Relaxed crystal structures

Eu2SiS4 (P21), relaxed in r2SCAN:
{"group": "P2_1", "cell": {"a": 6.525, "b": 6.672, "c": 8.063, "beta": 108.12}, "sites": [["Eu", "2a", 0.2142, 0, 0.0488], ["Eu", "2a", 0.27, 0.9946, 0.569], ["Si", "2a", 0.2256, 0.5266, 0.7993], ["S", "2a", 0.007, 0.2606, 0.266], ["S", "2a", 0.0284, 0.2664, 0.7447], ["S", "2a", 0.3959, 0.5539, 0.0687], ["S", "2a", 0.4211, 0.5466, 0.6327]]}

Eu2SiO4 (P21), relaxed in r2SCAN:
{"group": "P2_1", "cell": {"a": 5.557, "b": 5.674, "c": 6.886, "beta": 109.43}, "sites": [["Eu", "2a", 0.1859, 0, 0.0279], ["Eu", "2a", 0.3018, 1.023, 0.5732], ["Si", "2a", 0.2388, 0.5175, 0.7925], ["O", "2a", 0.9562, 0.2424, 0.2733], ["O", "2a", 0.0506, 0.2876, 0.7445], ["O", "2a", 0.3911, 0.5364, 0.0409], ["O", "2a", 0.4347, 0.5098, 0.6605]]}

Sr2SiO4 (P21/m), no spin, relaxed in r2SCAN:
{"group": "P2_1/m", "cell": {"a": 5.542, "b": 5.695, "c": 6.951, "beta": 109.13}, "sites": [["Sr", "2e", 0.1879, 0.25, 0.027], ["Sr", "2e", 0.2982, 0.25, 0.5721], ["Si", "2e", 0.7625, 0.25, 0.2072], ["O", "2e", 0.5642, 0.25, 0.3374], ["O", "2e", 0.6141, 0.25, 0.9604], ["O", "4f", 0.0462, 0.5232, 0.7362]]}

Eu2SiO4 (Ama2), relaxed in r2SCAN:
{"group": "Ama2", "cell": {"a": 7.412, "b": 9.454, "c": 5.801}, "sites": [["Eu", "4a", 0, 0, 0], ["Eu", "4b", 0.25, 0.1865, 0.4798], ["Si", "4b", 0.25, 0.3497, 0.0294], ["O", "4b", 0.25, 0.4265, 0.7758], ["O", "4b", 0.25, 0.4793, 0.2226], ["O", "8c", 0.0733, 0.2525, 0.0838]]}

Eu2HCl4 (R-3m), relaxed in r2SCAN:
{"group": "R-3m", "cell": {"a": 9.882, "c": 12.031}, "sites": [["Eu", "3b", 0, 0, 0.5], ["Eu", "9d", 0.5, 0, 0.5], ["Cl", "6c", 0, 0, 0.2505], ["Cl", "18h", 0.1679, 0.3358, 0.0841], ["H", "6c", 0, 0, 0.0308]]}

Eu2HF4 (R-3m), relaxed in r2SCAN:
{"group": "R-3m", "cell": {"a": 8.293, "c": 10.063}, "sites": [["Eu", "3b", 0, 0, 0.5], ["Eu", "9d", 0.5, 0, 0.5], ["F", "6c", 0, 0, 0.2507], ["F", "18h", 0.1683, 0.3366, 0.0848], ["H", "6c", 0, 0, 0.0367]]}

Eu2HBr4 (R-3m), relaxed in r2SCAN:
{"group": "R-3m", "cell": {"a": 10.448, "c": 12.728}, "sites": [["Eu", "3b", 0, 0, 0.5], ["Eu", "9d", 0.5, 0, 0.5], ["Br", "6c", 0, 0, 0.2502], ["Br", "18h", 0.1678, 0.3356, 0.0839], ["H", "6c", 0, 0, 0.0292]]}

Eu2SiSe4 (P21), relaxed in r2SCAN:
{"group": "P2_1", "cell": {"a": 6.834, "b": 7.076, "c": 8.329, "beta": 107.9}, "sites": [["Eu", "2a", 0.2191, 0, 0.0516], ["Eu", "2a", 0.2591, 0.9891, 0.5659], ["Si", "2a", 0.2279, 0.534, 0.8025], ["Se", "2a", 0.0161, 0.2656, 0.265], ["Se", "2a", 0.0308, 0.2681, 0.7485], ["Se", "2a", 0.4045, 0.5725, 0.079], ["Se", "2a", 0.4215, 0.562, 0.6251]]}
